Relaxed structures from a DFT study of these cases:
- tetrakis(dimethylamido)hafnium adsorbed on a full inhibitor layer of (dimethylamino)trimethylsilane (bound by SiMe3(NMe2) + H* → SiC3H9* + C2H7N; 2.7 per nm²) on amorphous WO3 with 4.1 OH per nm² (a model of tungsten's native oxide)
- the reaction O-[C3H9Si]* + Hf(NMe2)4 → O-Hf(NMe2)3* + [C3H9Si]NMe2 (Hf(NMe2)4 = tetrakis(dimethylamido)hafnium) at a full inhibitor layer of (dimethylamino)trimethylsilane (bound by SiMe3(NMe2) + H* → SiC3H9* + C2H7N; 2.7 per nm²) on amorphous WO3 with 4.1 OH per nm² (a model of tungsten's native oxide)
- the reaction Hf(NMe2)4 → HfC8H24N4(H2)* (in which the surface's O-H bond parts, with what it took from the surface in brackets; Hf(NMe2)4 = tetrakis(dimethylamido)hafnium) at a full inhibitor layer of (dimethylamino)trimethylsilane (bound by SiMe3(NMe2) + H* → SiC3H9* + C2H7N; 2.7 per nm²) on amorphous WO3 with 4.1 OH per nm² (a model of tungsten's native oxide)
- the reaction O-H* + Hf(NMe2)4 → O-Hf(NMe2)3* + HNMe2 (Hf(NMe2)4 = tetrakis(dimethylamido)hafnium) at a full inhibitor layer of (dimethylamino)trimethylsilane (bound by SiMe3(NMe2) + H* → SiC3H9* + C2H7N; 2.7 per nm²) on amorphous WO3 with 4.1 OH per nm² (a model of tungsten's native oxide)
- tetrakis(dimethylamido)hafnium adsorbed on a full inhibitor layer of (dimethylamino)trimethylsilane (bound by SiMe3(NMe2) + H* → SiC3H9* + C2H7N; 2.7 per nm²), less one molecule per cell, on amorphous WO3 with 4.1 OH per nm² (a model of tungsten's native oxide)
- the reaction Hf(NMe2)4 → HfC8H24N4(H2)* (in which the surface's O-H bond parts, with what it took from the surface in brackets; Hf(NMe2)4 = tetrakis(dimethylamido)hafnium) at a full inhibitor layer of (dimethylamino)trimethylsilane (bound by SiMe3(NMe2) + H* → SiC3H9* + C2H7N; 2.7 per nm²), less one molecule per cell, on amorphous WO3 with 4.1 OH per nm² (a model of tungsten's native oxide)
- the reaction O-H* + Hf(NMe2)4 → O-Hf(NMe2)3* + HNMe2 (Hf(NMe2)4 = tetrakis(dimethylamido)hafnium) at a full inhibitor layer of (dimethylamino)trimethylsilane (bound by SiMe3(NMe2) + H* → SiC3H9* + C2H7N; 2.7 per nm²), less one molecule per cell, on amorphous WO3 with 4.1 OH per nm² (a model of tungsten's native oxide)
- the reaction O-[C3H9Si]* + Hf(NMe2)4 → O-Hf(NMe2)3* + [C3H9Si]NMe2 (Hf(NMe2)4 = tetrakis(dimethylamido)hafnium) at a full inhibitor layer of (dimethylamino)trimethylsilane (bound by SiMe3(NMe2) + H* → SiC3H9* + C2H7N; 2.7 per nm²), less one molecule per cell, on amorphous WO3 with 4.1 OH per nm² (a model of tungsten's native oxide)

They can include metastable forms and reference structures, such as a clean host or a free molecule. Learned potentials proposed many of the starting structures, and made any amorphous part.

A slab (C15H47HfN3O75Si3W24), relaxed in r2SCAN+rVV10 with the first 41 atoms held:
168
Lattice="13 0 0 -6.5 11.2583 0 0 0 32.5" pbc="T T F"
O 9.265 6.312 6
O 4.03 7.802 6.834
O 5.083 1.396 6.901
O 6.802 7.093 6.996
W 8.525 6.497 7.505
O 9.619 2.319 7.848
W 5.19 7.299 7.954
O -4.59 11.031 8.09
O 8.461 4.839 8.161
O -3.351 7.589 8.39
W 5.209 1.922 8.495
O -0.436 8.037 8.541
O 4.078 3.421 8.591
O 6.772 2.964 8.651
O 0 2.267 8.779
O 4.562 5.848 8.786
O 1.914 5.646 9.039
W 8.707 3.062 9.056
O 5.324 8.605 9.173
O 6.236 0.538 9.312
O -2.498 9.727 9.434
O 3.776 1.086 9.534
O 7.17 6.813 9.628
W -1.751 8.041 9.59
W 3.143 4.679 9.686
W -3.952 10.958 9.659
O -5.116 9.355 10.006
O -2.032 6.262 10.066
O 8.383 1.628 10.191
O 9.856 3.882 10.182
O 2.038 3.284 10.321
W 0.402 2.379 10.408
O 1.269 0.734 10.642
W 6.707 8.163 10.662
O -0.513 4.042 10.75
W 7.045 0.512 11.014
O 11.819 1.503 11.228
O 2.555 7.682 11.188
O 1.342 10.29 11.179
O 3.686 5.254 11.291
O -0.996 8.367 11.286
O 5.624 9.818 11.347
W -1.949 4.913 11.463
O 5.309 7.241 11.591
O 5.394 0.154 11.758
O -3.488 10.375 11.781
O 9.194 5.745 11.994
O 7.731 7.942 12.217
W 11.717 0.002 12.277
W 3.608 7.053 12.344
O 7.206 1.776 12.426
O -1.026 6.102 12.452
O 3.21 1.667 12.57
O 0.63 2.819 12.832
O 10.597 3.791 12.818
W 3.879 0.15 12.935
O 3.608 11.071 13.114
W -0.824 8.103 13.202
W 8.689 6.799 13.338
O -2.751 7.714 13.333
O 2.281 6.082 13.395
O 3.701 8.53 13.415
O 1.006 8.642 13.353
O 12.927 0.096 13.467
O -1.356 9.686 13.708
O 4.527 5.884 14.048
O 7.151 5.971 14.006
W 2.292 9.852 14.001
O 7.733 0.011 14.196
O 5.268 1.051 14.191
W 6.801 1.948 14.28
O 6.185 3.586 14.276
O 8.801 2.647 14.406
W 0.792 3.135 14.535
O -3.638 10.914 14.537
O 2.67 3.447 14.587
O 9.616 5.454 14.569
W 10.112 3.754 14.838
O -0.597 7.178 14.804
O -1.052 3.555 14.892
H -0.118 6.323 14.932
O -4.7 8.151 14.897
W 2.878 5.3 15
O 0.944 4.925 15.259
W 5.94 5.522 15.41
O 0.689 1.675 15.563
O 2.597 9.518 15.635
W -4.607 9.788 15.594
O 10.845 1.259 15.827
O 6.737 10.419 15.947
O 4.321 4.726 16.105
O 7.032 1.836 16.155
O 2.569 6.653 16.192
O 5.985 7.001 16.247
H -0.519 10.187 16.226
H 7.124 3.586 16.534
H 4.656 0.027 16.588
O 7.037 4.564 16.585
W 12.218 0.679 16.714
O 9.908 3.896 16.656
H -2.681 7.008 16.714
C -0.942 10.83 17
O -3.815 9.679 17.095
H 8.63 6.727 17.171
H -0.147 7.312 17.442
H 2.358 10.935 17.449
Si 6.721 0.911 17.526
C -3.335 6.635 17.505
H 0.791 8.801 17.534
H -0.492 4.926 17.659
Si 2.285 6.915 17.847
H -1.248 10.2 17.838
O 5.103 10.766 17.945
O -0.351 1.805 18.007
Si 10.083 4.905 18.011
C 0.667 7.809 17.97
H 3.704 8.923 18.005
H 1.651 4.515 18.143
C 8.347 0.305 18.179
H 5.057 2.592 18.234
H 4.631 7.46 18.281
H 3.083 1.032 18.362
H 9.008 1.144 18.414
H 1.745 2.196 18.44
H -3.207 7.296 18.368
C -1.144 4.781 18.524
C 3.675 7.944 18.48
H 3.319 4.825 18.641
C 2.304 5.231 18.644
C 5.888 2.072 18.718
H 6.98 8.843 18.929
C 2.371 1.536 19.034
H -0.909 3.809 18.956
H 0.374 7.934 19.016
H 6.576 2.822 19.11
H 7.902 4.531 19.089
H 1.705 10.977 19.091
C 8.938 4.298 19.337
H -0.91 5.561 19.253
H 9.034 3.222 19.494
H 5.481 1.516 19.567
H 3.585 8.093 19.561
Hf 12.562 0.216 19.716
H 2.966 2.154 19.722
H 1.97 5.295 19.683
N 1.582 0.563 19.77
H 6.118 7.681 19.94
H -3.313 10.452 19.928
C 6.75 8.579 19.967
H 9.181 4.793 20.281
H 7.697 8.301 20.455
C -4.007 11.016 20.571
N 6.092 9.673 20.658
H 9.958 0.012 20.837
N 11.546 1.381 21.02
H 9.443 1.684 21.109
H 3.103 0.4 21.223
H -4.549 10.312 21.2
C 10.21 0.939 21.367
H -0.061 2.886 21.432
H -1.752 3.417 21.498
C -1.069 2.584 21.722
H 5.006 8.454 22
C 5.714 9.297 21.999
H 10.118 0.733 22.444
H 5.248 10.135 22.518
H 6.587 8.978 22.591
H -1.081 2.437 22.812

A slab (C17H54HfN4O75Si3W24), relaxed in r2SCAN+rVV10 with the first 41 atoms held:
178
Lattice="13 0 0 -6.5 11.2583 0 0 0 32.5" pbc="T T F"
O 9.265 6.312 6
O 4.03 7.802 6.834
O 5.083 1.396 6.901
O 6.802 7.093 6.996
W 8.525 6.497 7.505
O 9.619 2.319 7.848
W 5.19 7.299 7.954
O -4.59 11.031 8.09
O 8.461 4.839 8.161
O -3.351 7.589 8.39
W 5.209 1.922 8.495
O -0.436 8.037 8.541
O 4.078 3.421 8.591
O 6.772 2.964 8.651
O 0 2.267 8.779
O 4.562 5.848 8.786
O 1.914 5.646 9.039
W 8.707 3.062 9.056
O 5.324 8.605 9.173
O 6.236 0.538 9.312
O -2.498 9.727 9.434
O 3.776 1.086 9.534
O 7.17 6.813 9.628
W -1.751 8.041 9.59
W 3.143 4.679 9.686
W -3.952 10.958 9.659
O -5.116 9.355 10.006
O -2.032 6.262 10.066
O 8.383 1.628 10.191
O 9.856 3.882 10.182
O 2.038 3.284 10.321
W 0.402 2.379 10.408
O 1.269 0.734 10.642
W 6.707 8.163 10.662
O -0.513 4.042 10.75
W 7.045 0.512 11.014
O 11.819 1.503 11.228
O 2.555 7.682 11.188
O 1.342 10.29 11.179
O 3.686 5.254 11.291
O -0.996 8.367 11.286
O 5.701 9.822 11.339
W -1.936 4.935 11.45
O 5.268 7.289 11.635
O 5.366 0.192 11.746
O -3.507 10.387 11.787
O 9.237 5.734 11.982
O 7.739 7.867 12.188
W 5.134 11.239 12.225
O -1.009 6.109 12.44
W 3.581 7.043 12.367
O 7.25 1.661 12.511
O 3.218 1.664 12.675
O 3.481 10.985 12.704
O 10.615 3.758 12.793
O 0.635 2.837 12.9
W 3.883 0.125 12.957
W -0.717 8.153 13.172
W 8.758 6.777 13.346
O -2.726 7.709 13.391
O 1.001 8.646 13.365
O 2.374 6.001 13.487
O 3.589 8.44 13.579
O 12.612 0.009 13.688
O -1.358 9.699 13.66
O 7.241 5.847 14.007
O 4.654 5.853 14.105
O 5.301 0.93 14.242
W 6.805 1.876 14.34
O 6.106 3.481 14.314
O 8.629 2.864 14.421
W 2.391 9.766 14.448
O 1.423 11.253 14.396
W 0.72 3.259 14.578
O 9.686 5.469 14.574
O -3.682 10.863 14.561
W 10.163 3.692 14.729
O 10.928 1.812 14.783
O 2.607 3.498 14.77
O -0.899 4.09 14.815
O -0.611 7.145 14.825
O 8.165 8.167 14.812
H -1.405 6.603 14.96
W 3.104 5.303 15.105
O 3.969 10.472 15.325
W 6.119 5.419 15.433
H 0.511 5.838 15.398
O 0.429 1.789 15.544
O 1.119 5.076 15.558
W -4.67 9.748 15.607
W 11.765 0.484 15.7
O 1.801 9.041 15.864
O 4.494 4.59 16.137
O 6.71 10.441 16.101
O 7.049 1.768 16.22
O 2.945 6.675 16.298
O 6.125 6.882 16.302
H -0.519 10.137 16.379
H 7.314 3.487 16.547
O 10.132 3.738 16.57
O 7.228 4.467 16.59
H -1.919 11.192 16.581
O -3.813 9.454 17.046
C -1.029 10.806 17.078
H -3.608 6.519 17.162
H -1.856 6.773 17.151
O 11.401 0.9 17.31
Si 6.585 0.926 17.607
H 3.566 9.507 17.588
H -0.01 4.359 17.673
C -2.683 6.331 17.713
H 4.973 8.451 17.719
H 0.646 8.19 17.806
Si 2.902 7.147 17.931
H -1.363 10.207 17.929
H 1.801 0.608 18.01
Si -2.467 4.509 18.015
H 4.833 2.601 18.101
C 3.975 8.646 18.112
H 1.798 10.511 18.139
H 9.006 0.865 18.175
C 8.118 0.286 18.441
C -0.722 4.013 18.425
H 0.555 6.518 18.383
C 1.137 7.44 18.426
H -0.649 2.925 18.494
C 5.691 2.192 18.642
H 4.599 5.458 18.64
H 7.423 8.06 18.596
H 2.961 4.804 18.742
H -2.756 6.879 18.657
H 6.263 10.717 18.841
H 3.298 0.465 18.937
H 6.34 3.027 18.914
C 3.567 5.701 18.899
H 7.446 6.318 18.88
C 2.219 0.594 19.029
H 8.331 4.107 19.048
H 4.068 8.908 19.17
C 9.365 3.875 19.309
C 7.147 7.282 19.316
H 9.462 2.795 19.436
H -0.424 4.436 19.389
H 6.052 7.274 19.399
H 8.017 0.303 19.529
H 2.025 1.589 19.463
H 1.121 7.787 19.463
H 5.325 1.745 19.571
N -4.855 10.8 19.826
C 6.693 10.85 19.842
H 3.536 5.937 19.967
H -0.549 9.785 20.115
H -0.184 0.547 20.241
H 9.582 4.35 20.27
H -0.931 7.211 20.293
H 6.282 10.051 20.478
N 7.777 7.517 20.6
N -2.231 8.764 20.916
C -1.272 9.847 20.942
H -1.781 10.816 20.851
Hf -4.209 9.247 20.965
C -1.617 7.472 21.11
H -2.384 6.695 21.162
H 7.638 5.512 21.256
C 7.376 6.531 21.578
H 6.288 6.542 21.748
H -0.698 9.868 21.882
H -1.035 7.436 22.046
H 7.862 6.715 22.54
H 0.582 0.039 22.602
N -4.564 9.724 22.917
C -5.446 10.752 23.422
H -3.229 8.251 23.604
H 1.597 0.225 24.039
C -3.916 9.008 23.995
H 6.755 10.33 24.051
H -4.645 8.496 24.643
H -3.33 9.682 24.638

A slab (C17H54HfN4O75Si3W24), relaxed in r2SCAN+rVV10 with the first 41 atoms held:
178
Lattice="13 0 0 -6.5 11.2583 0 0 0 32.5" pbc="T T F"
O 9.265 6.312 6
O 4.03 7.802 6.834
O 5.083 1.396 6.901
O 6.802 7.093 6.996
W 8.525 6.497 7.505
O 9.619 2.319 7.848
W 5.19 7.299 7.954
O -4.59 11.031 8.09
O 8.461 4.839 8.161
O -3.351 7.589 8.39
W 5.209 1.922 8.495
O -0.436 8.037 8.541
O 4.078 3.421 8.591
O 6.772 2.964 8.651
O 0 2.267 8.779
O 4.562 5.848 8.786
O 1.914 5.646 9.039
W 8.707 3.062 9.056
O 5.324 8.605 9.173
O 6.236 0.538 9.312
O -2.498 9.727 9.434
O 3.776 1.086 9.534
O 7.17 6.813 9.628
W -1.751 8.041 9.59
W 3.143 4.679 9.686
W -3.952 10.958 9.659
O -5.116 9.355 10.006
O -2.032 6.262 10.066
O 8.383 1.628 10.191
O 9.856 3.882 10.182
O 2.038 3.284 10.321
W 0.402 2.379 10.408
O 1.269 0.734 10.642
W 6.707 8.163 10.662
O -0.513 4.042 10.75
W 7.045 0.512 11.014
O 11.819 1.503 11.228
O 2.555 7.682 11.188
O 1.342 10.29 11.179
O 3.686 5.254 11.291
O -0.996 8.367 11.286
O 5.701 9.822 11.35
W -1.938 4.933 11.453
O 5.267 7.288 11.635
O 5.366 0.192 11.742
O -3.505 10.392 11.781
O 9.235 5.731 11.979
O 7.739 7.867 12.186
W 5.13 11.242 12.231
O -1.008 6.107 12.437
W 3.58 7.047 12.37
O 7.256 1.65 12.516
O 3.222 1.679 12.653
O 3.477 10.995 12.716
O 10.617 3.758 12.799
W 3.881 0.14 12.947
O 0.631 2.837 12.908
W -0.717 8.163 13.169
W 8.762 6.777 13.343
O -2.724 7.711 13.375
O 1 8.658 13.371
O 2.373 6.008 13.49
O 3.59 8.449 13.575
O 12.602 0.025 13.696
O -1.365 9.703 13.664
O 7.24 5.855 14.005
O 4.649 5.866 14.11
O 5.293 0.936 14.239
W 6.797 1.885 14.34
O 6.101 3.488 14.298
O 8.625 2.868 14.418
O 1.422 11.251 14.427
W 2.395 9.766 14.461
O -3.7 10.886 14.536
W 0.717 3.259 14.586
O 9.69 5.475 14.569
W 10.156 3.693 14.738
O 10.915 1.817 14.83
O 2.604 3.5 14.775
O -0.907 4.084 14.827
O -0.615 7.131 14.809
O 8.182 8.168 14.813
H -1.394 6.559 14.9
W 3.101 5.306 15.111
O 3.972 10.47 15.348
W 6.116 5.436 15.433
H 0.505 5.842 15.369
O 1.11 5.08 15.546
O 0.427 1.791 15.556
W -4.662 9.758 15.59
W 11.769 0.482 15.724
O 1.817 9.018 15.87
O 4.497 4.593 16.135
O 6.72 10.438 16.098
O 7.028 1.793 16.218
O 2.926 6.658 16.321
O 6.122 6.902 16.296
H -0.518 10.094 16.436
H 7.294 3.498 16.551
O 10.096 3.771 16.579
O 7.221 4.48 16.587
H -1.874 11.204 16.657
H -1.984 6.789 16.916
O -3.774 9.499 17.016
C -0.979 10.799 17.132
O 11.429 0.882 17.343
H -3.7 6.637 17.312
Si 6.675 0.904 17.606
H -0.058 4.437 17.676
C -2.689 6.406 17.656
H 0.305 6.937 17.677
H 3.832 9.229 17.659
H 2.155 10.71 17.66
Si -2.511 4.589 18
Si 2.758 7.035 17.977
H -1.306 10.236 18.01
H 0.804 8.555 18.147
H 4.997 8.035 18.234
C 8.282 0.271 18.276
H 9.05 1.046 18.287
H 4.914 2.481 18.319
C 0.988 7.495 18.32
C 3.97 8.388 18.34
H 1.955 0.04 18.424
C -0.772 4.086 18.424
H -0.706 2.997 18.482
H 2.478 4.648 18.593
H -2.519 6.977 18.573
C 5.855 2.125 18.748
H 4.183 5.112 18.675
H 7.165 7.307 18.762
H 6.487 2.995 18.938
C 3.166 5.452 18.875
H -6.238 11.088 18.893
H 0.996 1.433 18.982
C 1.192 0.361 19.146
H 8.283 4.409 19.07
H -4.665 8.567 19.188
C 9.289 4.06 19.312
H 1.665 11.154 19.296
H 9.268 2.976 19.436
H -0.474 4.501 19.39
H 0.736 7.257 19.358
H 3.841 8.759 19.361
C 7.728 7.757 19.598
H 5.631 1.662 19.713
H 3.064 5.604 19.953
H 8.413 6.979 19.973
H 10.434 1.012 20.1
H 3.663 0.378 20.199
H 9.574 4.497 20.273
H 5.384 6.726 20.426
N 1.601 0.082 20.51
H 12.028 1.574 20.619
N 6.858 8.236 20.648
H 2.789 1.816 20.743
C 2.846 0.721 20.853
C 11.123 1.061 20.955
C 6.049 7.165 21.186
H 2.996 10.19 21.184
Hf 6.785 10.119 21.438
N 4.939 11 21.46
H 6.673 6.348 21.582
H 10.649 1.687 21.728
H 3.117 0.496 21.886
H 5.423 7.519 22.013
C 3.764 10.326 21.963
H 4.017 9.334 22.351
H 3.293 10.887 22.786
H -4.565 8.12 23.073
N -5.657 9.886 23.381
C -4.84 8.8 23.882
H 12.81 0.326 24.057
H -3.912 9.168 24.345
C -6.06 10.781 24.447
H 7.63 8.215 24.65
H -5.19 11.24 24.94
H 6.369 10.254 25.226

A slab (C17H54HfN4O75Si3W24), relaxed in r2SCAN+rVV10 with the first 41 atoms held:
178
Lattice="13 0 0 -6.5 11.2583 0 0 0 32.5" pbc="T T F"
O 9.265 6.312 6
O 4.03 7.802 6.834
O 5.083 1.396 6.901
O 6.802 7.093 6.996
W 8.525 6.497 7.505
O 9.619 2.319 7.848
W 5.19 7.299 7.954
O -4.59 11.031 8.09
O 8.461 4.839 8.161
O -3.351 7.589 8.39
W 5.209 1.922 8.495
O -0.436 8.037 8.541
O 4.078 3.421 8.591
O 6.772 2.964 8.651
O 0 2.267 8.779
O 4.562 5.848 8.786
O 1.914 5.646 9.039
W 8.707 3.062 9.056
O 5.324 8.605 9.173
O 6.236 0.538 9.312
O -2.498 9.727 9.434
O 3.776 1.086 9.534
O 7.17 6.813 9.628
W -1.751 8.041 9.59
W 3.143 4.679 9.686
W -3.952 10.958 9.659
O -5.116 9.355 10.006
O -2.032 6.262 10.066
O 8.383 1.628 10.191
O 9.856 3.882 10.182
O 2.038 3.284 10.321
W 0.402 2.379 10.408
O 1.269 0.734 10.642
W 6.707 8.163 10.662
O -0.513 4.042 10.75
W 7.045 0.512 11.014
O 11.819 1.503 11.228
O 2.555 7.682 11.188
O 1.342 10.29 11.179
O 3.686 5.254 11.291
O -0.996 8.367 11.286
O 5.695 9.821 11.334
W -1.936 4.936 11.448
O 5.268 7.287 11.633
O 5.365 0.196 11.746
O -3.505 10.388 11.787
O 9.236 5.738 11.984
O 7.736 7.873 12.193
W 5.128 11.237 12.222
O -1.008 6.109 12.438
W 3.581 7.044 12.368
O 7.261 1.652 12.514
O 3.217 1.666 12.673
O 3.476 10.985 12.706
O 10.614 3.756 12.786
O 0.643 2.839 12.883
W 3.883 0.128 12.958
W -0.716 8.156 13.172
W 8.761 6.784 13.348
O -2.723 7.715 13.384
O 1.004 8.645 13.365
O 2.381 6 13.491
O 3.592 8.442 13.577
O 12.61 0.002 13.682
O -1.352 9.702 13.661
O 7.246 5.859 14.017
O 4.661 5.856 14.112
O 5.302 0.936 14.24
W 6.808 1.879 14.341
O 6.115 3.486 14.305
O 8.633 2.868 14.414
O 1.418 11.243 14.413
W 2.387 9.756 14.455
W 0.726 3.258 14.562
O 9.696 5.471 14.57
O -3.679 10.867 14.562
W 10.166 3.693 14.721
O 10.929 1.81 14.766
O 2.613 3.491 14.763
O -0.894 4.088 14.802
O -0.611 7.143 14.82
O 8.192 8.168 14.834
H -1.402 6.593 14.948
W 3.115 5.293 15.107
O 3.964 10.468 15.332
W 6.126 5.419 15.442
H 0.52 5.832 15.393
O 0.429 1.787 15.52
O 1.126 5.069 15.553
W -4.663 9.757 15.62
W 11.762 0.482 15.688
O 1.808 9.013 15.867
O 4.506 4.569 16.132
O 6.706 10.44 16.093
O 7.057 1.78 16.217
O 2.963 6.648 16.319
O 6.123 6.877 16.32
H -0.606 10.119 16.444
H 4.593 0.047 16.566
H 7.32 3.484 16.551
O 10.136 3.735 16.562
O 7.238 4.465 16.591
H -1.796 6.738 17.135
O -3.814 9.49 17.068
C -1.064 10.864 17.1
H -3.555 6.545 17.178
O 11.405 0.916 17.294
H 1.738 0.914 17.593
Si 6.64 0.914 17.606
H 3.754 9.336 17.551
H -0.024 4.244 17.672
C -2.627 6.323 17.711
H 0.684 8.208 17.917
H 1.913 10.493 17.868
Si -2.47 4.495 18.013
Si 2.884 7.053 17.97
H -1.467 10.35 17.975
H 9.067 0.849 18.121
H 0.502 6.46 18.094
H 5.024 8.232 18.083
H 5.097 2.753 18.192
C 3.983 8.52 18.235
C 8.205 0.208 18.316
C -0.743 3.959 18.443
C 1.098 7.322 18.397
H 3.24 1.227 18.48
C 2.157 1.177 18.577
H -0.71 2.873 18.552
C 5.849 2.171 18.73
H 2.956 4.67 18.7
H 4.577 5.373 18.678
H -2.666 6.875 18.656
H 1.782 2.186 18.813
H 6.4 10.91 18.784
C 3.53 5.578 18.907
H 7.269 8.603 18.921
H 7.905 6.963 19.025
H 6.578 2.868 19.148
H 8.327 4.314 19.102
H 9.24 2.799 19.25
C 9.316 3.888 19.278
H 3.871 8.896 19.257
H 8.127 0.069 19.398
H -0.419 4.411 19.385
H 0.99 7.427 19.48
N 1.789 0.221 19.586
H 5.354 1.663 19.563
C 7.548 7.815 19.623
C 0.352 0.038 19.706
H -1.517 8.584 19.751
H -0.136 9.68 19.856
H -0.167 0.972 19.968
H 3.453 5.777 19.98
H 6.635 7.482 20.144
H 9.633 4.172 20.284
C -0.961 9.235 20.43
N -4.443 8.286 20.547
H 6.617 10.573 20.506
H -3.545 6.399 20.864
Hf -3.868 10.217 20.909
N -1.822 10.246 21.002
H -0.501 8.602 21.208
H 6.233 0.382 21.362
C -3.99 7.232 21.429
C -1.077 11.116 21.892
H 8.194 6.811 22.037
H -3.219 7.598 22.115
H 0.923 1.272 22.202
H 4.769 0.612 22.335
H -0.607 10.551 22.713
N -4.446 10.855 22.761
C 1.21 0.72 23.099
H 0.289 0.403 23.613
H -3.364 9.304 23.683
H 1.726 1.422 23.772
C -4.032 10.13 23.944
H -4.887 9.705 24.492
H -3.485 10.78 24.645

A slab (C9H30O75Si3W24), relaxed in r2SCAN+rVV10 with the first 41 atoms held:
141
Lattice="13 0 0 -6.5 11.2583 0 0 0 27.5" pbc="T T F"
O 9.265 6.312 6
O 4.03 7.802 6.834
O 5.083 1.396 6.901
O 6.802 7.093 6.995
W 8.525 6.497 7.505
O 9.619 2.319 7.848
W 5.19 7.299 7.954
O -4.59 11.031 8.09
O 8.461 4.839 8.161
O -3.351 7.589 8.39
W 5.209 1.922 8.495
O -0.436 8.037 8.541
O 4.078 3.421 8.591
O 6.772 2.964 8.651
O 0 2.267 8.779
O 4.562 5.848 8.786
O 1.914 5.646 9.039
W 8.707 3.062 9.056
O 5.324 8.605 9.173
O 6.236 0.538 9.312
O -2.498 9.727 9.434
O 3.776 1.086 9.534
O 7.17 6.813 9.628
W -1.751 8.041 9.59
W 3.143 4.679 9.686
W -3.952 10.958 9.659
O -5.116 9.355 10.006
O -2.032 6.262 10.066
O 8.383 1.628 10.191
O 9.856 3.882 10.182
O 2.038 3.284 10.321
W 0.402 2.379 10.407
O 1.269 0.734 10.642
W 6.707 8.163 10.662
O -0.513 4.042 10.75
W 7.045 0.512 11.014
O 11.819 1.503 11.228
O 2.555 7.682 11.188
O 1.342 10.29 11.179
O 3.686 5.254 11.291
O -0.996 8.367 11.286
O 5.699 9.82 11.344
W -1.936 4.934 11.453
O 5.267 7.286 11.632
O 5.365 0.196 11.744
O -3.505 10.388 11.784
O 9.235 5.734 11.985
O 7.734 7.873 12.196
W 5.127 11.24 12.224
O -1.006 6.108 12.438
W 3.581 7.045 12.368
O 7.257 1.656 12.513
O 3.216 1.668 12.669
O 3.474 10.991 12.708
O 10.617 3.758 12.796
O 0.63 2.84 12.898
W 3.882 0.13 12.954
W -0.713 8.159 13.169
W 8.762 6.784 13.347
O -2.723 7.715 13.371
O 1.006 8.65 13.364
O 2.376 6.007 13.493
O 3.596 8.447 13.573
O 12.604 0.026 13.685
O -1.355 9.703 13.661
O 7.244 5.858 14.015
O 4.654 5.862 14.114
O 5.299 0.935 14.239
W 6.804 1.88 14.338
O 6.108 3.485 14.304
O 8.629 2.872 14.416
W 2.398 9.766 14.449
O 1.421 11.249 14.412
W 0.718 3.26 14.576
O 9.696 5.477 14.574
O -3.682 10.869 14.555
W 10.161 3.697 14.736
O 10.921 1.819 14.81
O 2.605 3.498 14.763
O -0.902 4.089 14.819
O -0.614 7.142 14.817
O 8.212 8.156 14.849
H -1.401 6.585 14.931
W 3.105 5.3 15.111
O 3.971 10.475 15.334
W 6.12 5.424 15.437
H 0.511 5.834 15.4
O 0.43 1.79 15.543
O 1.117 5.07 15.561
W -4.658 9.757 15.615
W 11.769 0.485 15.71
O 1.822 9.022 15.861
O 4.495 4.581 16.135
O 6.71 10.433 16.074
O 7.05 1.777 16.216
O 2.938 6.652 16.324
O 6.122 6.883 16.312
H -0.482 10.105 16.345
H 7.297 3.481 16.549
O 10.11 3.753 16.577
O 7.22 4.462 16.59
H -1.874 11.155 16.62
H -1.852 6.744 17.067
O -3.813 9.53 17.072
C -0.963 10.764 17.072
O 11.428 0.885 17.327
H -3.602 6.599 17.287
H 3.796 9.308 17.533
Si 6.657 0.883 17.59
H -0.053 4.266 17.695
C -2.631 6.349 17.723
H 0.627 8.182 17.763
H 2.024 10.572 17.842
H -1.261 10.158 17.931
Si -2.495 4.52 18.023
Si 2.838 7.068 17.972
H 5.015 8.185 18.13
H 9.064 0.947 18.208
H 4.93 2.545 18.169
C 3.978 8.502 18.243
C 8.236 0.247 18.329
H 0.46 6.495 18.27
C 1.058 7.401 18.388
C -0.773 3.971 18.462
H -0.738 2.885 18.566
C 5.775 2.094 18.696
H 2.807 4.692 18.713
H 4.459 5.32 18.681
H -2.551 6.893 18.668
C 3.424 5.572 18.916
H 6.432 2.901 19.027
H 8.277 4.338 19.04
C 9.273 3.977 19.299
H 3.844 8.907 19.25
H 8.118 0.042 19.397
H 9.239 2.89 19.395
H -0.456 4.419 19.407
H 0.98 7.711 19.435
H 5.389 1.592 19.587
H 3.361 5.777 19.988
H 9.539 4.39 20.275
